RbZn2AsSe (I-4m2)

This crystal was derived from RbCd2AsSe (I-4m2; itself a randomly generated crystal) by replacing Cd by Zn.

The geometry is from PBEsol (GPAW, 550 eV cutoff) under symmetry constraints. Values from the machine-learned potential MACE-MPA-0 and LDA (VASP) follow a separate relaxation.

Computing times, on virtual CPUs of a shared server
Method | k-points | One run
PBEsol (GPAW) | 8×8×8 | 3.2 min on 2 CPUs
LDA (VASP) | 8×8×8 | not given
MACE-MPA-0 | n/a | under 1 s on 1 CPU
One run is the wall time to compute the 5-atom cell from scratch, at fixed geometry with those k-points, plus any analysis of its bands, orbitals and charges, which differs between methods.

A machine-learned potential finds that this structure, once disturbed, distorts and gains at least 56 meV per atom.

The crystal is tetragonal (I-4m2). Its primitive cell in extended XYZ format, in Å:
5
Lattice="0 -4.497 0 -4.497 0 0 2.2485 -2.2485 -6.9176" pbc="T T T"
As -2.248 -2.248 0
Se 0 -2.248 -3.459
Rb -2.248 -4.497 -3.459
Zn 0 -2.248 -1.077
Zn 0 -2.248 -5.841

Rb has 4 Se at 3.18 Å; Zn has 2 As at 2.49 and 1 Se at 2.38 Å.

Method | Formation energy (eV/atom) | Volume per atom (Å³)
PBEsol | −0.380 | 27.98
MACE-MPA-0 | −0.460 | 30.37
LDA | −0.386 | 26.95

It has no band gap in PBEsol.

At 0 K, MACE-MPA-0 finds a vibration that is very soft or unstable.